Relaxed surfaces of MnCoAl5 (P4/mmm)

Miller indices refer to the conventional cell with roughly a = 4.0 Å, c = 6.4 Å. A slab's termination, or an adsorbate's site, needn't be the most stable one. Unless it was free, the lattice is the bulk crystal's, which may come from another functional.

A (001) slab (10 Al, 2 Co and 2 Mn atoms, net moment 7 μB), relaxed in r2SCAN with the first 7 atoms held:
14
Lattice="4.0185 0 0 0 4.0185 0 0 0 25.165" pbc="T T F"
Al 2.009 0 5.881
Al 0 2.009 5.881
Co 0 0 7.13
Al 2.009 0 8.49
Al 0 2.009 8.49
Mn 0 0 10.391
Al 2.009 2.009 10.391
Al 2.009 0 12.288
Al 0 2.009 12.288
Co 0 0 13.612
Al 2.009 0 14.903
Al 0 2.009 14.903
Mn 0 0 16.655
Al 2.009 2.009 16.851

A (001) slab with Cl added as an adsorbate (40 Al, 1 Cl, 8 Co and 8 Mn atoms, net moment 28.5 μB), relaxed in r2SCAN with the first 28 atoms held:
57
Lattice="8.0371 0 0 0 8.0371 0 0 0 25.165" pbc="T T F"
Al 2.009 2.009 5.833
Al 6.028 2.009 5.833
Al 2.009 6.028 5.833
Al 6.028 6.028 5.833
Mn 0 0 6.031
Mn 4.019 0 6.031
Mn 0 4.019 6.031
Mn 4.019 4.019 6.031
Al 2.009 0 7.783
Al 6.028 0 7.783
Al 0 2.009 7.783
Al 4.019 2.009 7.783
Al 2.009 4.019 7.783
Al 6.028 4.019 7.783
Al 0 6.028 7.783
Al 4.019 6.028 7.783
Co 0 0 9.082
Co 4.019 0 9.082
Co 0 4.019 9.082
Co 4.019 4.019 9.082
Al 2.009 0 10.391
Al 6.028 0 10.391
Al 0 2.009 10.391
Al 4.019 2.009 10.391
Al 2.009 4.019 10.391
Al 6.028 4.019 10.391
Al 0 6.028 10.391
Al 4.019 6.028 10.391
Al 2.009 2.009 12.282
Al 6.028 2.009 12.288
Mn 4.022 4.022 12.283
Mn 8.034 4.022 12.283
Al 2.009 6.028 12.288
Al 6.028 6.028 12.291
Mn 4.022 8.034 12.283
Mn 8.034 8.034 12.283
Al 2.009 0.018 14.173
Al 6.028 0.011 14.182
Al 0.018 2.009 14.173
Al 4.001 2.009 14.173
Al 2.009 4.001 14.173
Al 6.028 4.008 14.182
Al 0.011 6.028 14.182
Al 4.008 6.028 14.182
Co 0.001 0.001 15.548
Co 4.018 0.001 15.548
Co 0.001 4.018 15.548
Co 4.018 4.018 15.548
Al 4.204 2.009 16.749
Al 7.852 2.009 16.749
Al 2.009 4.204 16.749
Al 2.009 7.852 16.749
Al 6.028 4.079 16.789
Al 4.079 6.028 16.789
Al 7.976 6.028 16.789
Al 6.028 7.976 16.789
Cl 2.009 2.009 18.38

A (001) slab with Cl added as an adsorbate (40 Al, 1 Cl, 8 Co and 8 Mn atoms, net moment 28.5 μB), relaxed in r2SCAN with the first 28 atoms held:
57
Lattice="8.0371 0 0 0 8.0371 0 0 0 25.165" pbc="T T F"
Al 2.009 2.009 5.833
Al 6.028 2.009 5.833
Al 2.009 6.028 5.833
Al 6.028 6.028 5.833
Mn 0 0 6.031
Mn 4.019 0 6.031
Mn 0 4.019 6.031
Mn 4.019 4.019 6.031
Al 2.009 0 7.783
Al 6.028 0 7.783
Al 0 2.009 7.783
Al 4.019 2.009 7.783
Al 2.009 4.019 7.783
Al 6.028 4.019 7.783
Al 0 6.028 7.783
Al 4.019 6.028 7.783
Co 0 0 9.082
Co 4.019 0 9.082
Co 0 4.019 9.082
Co 4.019 4.019 9.082
Al 2.009 0 10.391
Al 6.028 0 10.391
Al 0 2.009 10.391
Al 4.019 2.009 10.391
Al 2.009 4.019 10.391
Al 6.028 4.019 10.391
Al 0 6.028 10.391
Al 4.019 6.028 10.391
Mn 4.021 0.004 12.288
Mn 8.035 0.004 12.288
Al 2.009 2.01 12.284
Al 6.028 2.009 12.289
Mn 4.021 4.014 12.288
Mn 8.035 4.014 12.288
Al 2.009 6.027 12.28
Al 6.028 6.027 12.289
Al 6.028 0.055 14.191
Al 0.076 2.009 14.186
Al 3.943 2.009 14.186
Al 6.028 3.962 14.19
Al 2.009 4.103 14.184
Al 4.068 6.029 14.182
Al 7.987 6.029 14.182
Al 2.009 7.953 14.181
Co 0.006 4.025 15.55
Co 4.013 4.025 15.55
Co 0.009 8.033 15.552
Co 4.009 8.033 15.552
Al 2.009 0.618 16.671
Al 4.507 2.012 16.729
Al 7.549 2.012 16.729
Al 2.009 3.402 16.676
Al 6.028 4.417 16.759
Al 0.234 6.03 16.765
Al 3.784 6.03 16.765
Al 6.028 7.655 16.764
Cl 2.009 6.003 18.466

A (001) slab with Cl added as an adsorbate (40 Al, 1 Cl, 8 Co and 8 Mn atoms, net moment 28.5 μB), relaxed in r2SCAN with the first 28 atoms held:
57
Lattice="8.0371 0 0 0 8.0371 0 0 0 25.165" pbc="T T F"
Al 2.009 2.009 5.833
Al 6.028 2.009 5.833
Al 2.009 6.028 5.833
Al 6.028 6.028 5.833
Mn 0 0 6.031
Mn 4.019 0 6.031
Mn 0 4.019 6.031
Mn 4.019 4.019 6.031
Al 2.009 0 7.783
Al 6.028 0 7.783
Al 0 2.009 7.783
Al 4.019 2.009 7.783
Al 2.009 4.019 7.783
Al 6.028 4.019 7.783
Al 0 6.028 7.783
Al 4.019 6.028 7.783
Co 0 0 9.082
Co 4.019 0 9.082
Co 0 4.019 9.082
Co 4.019 4.019 9.082
Al 2.009 0 10.391
Al 6.028 0 10.391
Al 0 2.009 10.391
Al 4.019 2.009 10.391
Al 2.009 4.019 10.391
Al 6.028 4.019 10.391
Al 0 6.028 10.391
Al 4.019 6.028 10.391
Mn 4.017 0.002 12.282
Mn 8.036 0.001 12.296
Al 2.017 2.013 12.289
Al 6.019 2.018 12.292
Mn 4.022 4.016 12.277
Mn 8.036 4.02 12.282
Al 2.007 6.03 12.279
Al 6.024 6.02 12.289
Al 0.012 2.029 14.167
Al 4.004 2.009 14.192
Al 2.02 4.045 14.164
Al 6.028 4.033 14.192
Al 0.016 6.019 14.19
Al 3.992 6.018 14.164
Al 2.018 8.021 14.19
Al 6.008 8.025 14.167
Co 8.03 0.008 15.473
Co 0.02 4.022 15.562
Co 4.03 4.008 15.582
Co 4.015 8.017 15.562
Al 2.017 3.67 16.715
Al 4.367 6.02 16.715
Al 1.986 0.15 16.792
Al 6.057 0.066 16.764
Al 4.112 1.972 16.8
Al 7.971 1.98 16.764
Al 6.065 3.925 16.8
Al 7.887 6.051 16.792
Cl 1.495 6.542 18.503

A (001) slab (40 Al, 8 Co and 8 Mn atoms, net moment 27.9 μB), relaxed in r2SCAN with the first 28 atoms held:
56
Lattice="8.0371 0 0 0 8.0371 0 0 0 25.165" pbc="T T F"
Al 2.009 2.009 5.833
Al 6.028 2.009 5.833
Al 2.009 6.028 5.833
Al 6.028 6.028 5.833
Mn 0 0 6.031
Mn 4.019 0 6.031
Mn 0 4.019 6.031
Mn 4.019 4.019 6.031
Al 2.009 0 7.783
Al 6.028 0 7.783
Al 0 2.009 7.783
Al 4.019 2.009 7.783
Al 2.009 4.019 7.783
Al 6.028 4.019 7.783
Al 0 6.028 7.783
Al 4.019 6.028 7.783
Co 0 0 9.082
Co 4.019 0 9.082
Co 0 4.019 9.082
Co 4.019 4.019 9.082
Al 2.009 0 10.391
Al 6.028 0 10.391
Al 0 2.009 10.391
Al 4.019 2.009 10.391
Al 2.009 4.019 10.391
Al 6.028 4.019 10.391
Al 0 6.028 10.391
Al 4.019 6.028 10.391
Mn 0 0 12.28
Mn 4.018 0 12.28
Al 2.009 2.01 12.286
Al 6.028 2.009 12.286
Mn 0 4.018 12.281
Mn 4.018 4.018 12.281
Al 2.009 6.028 12.286
Al 6.028 6.028 12.286
Al 6.028 0.076 14.188
Al 0.076 2.009 14.189
Al 3.943 2.009 14.189
Al 6.028 3.943 14.189
Al 2.009 4.095 14.189
Al 4.094 6.028 14.189
Al 7.961 6.028 14.189
Al 2.009 7.961 14.188
Co 0 0 15.542
Co 4.018 0 15.542
Co 0 4.019 15.543
Co 4.019 4.019 15.543
Al 2.009 0.52 16.728
Al 4.539 2.01 16.729
Al 7.516 2.01 16.729
Al 2.009 3.497 16.73
Al 6.028 4.542 16.729
Al 0.521 6.028 16.729
Al 3.498 6.028 16.729
Al 6.028 7.519 16.729
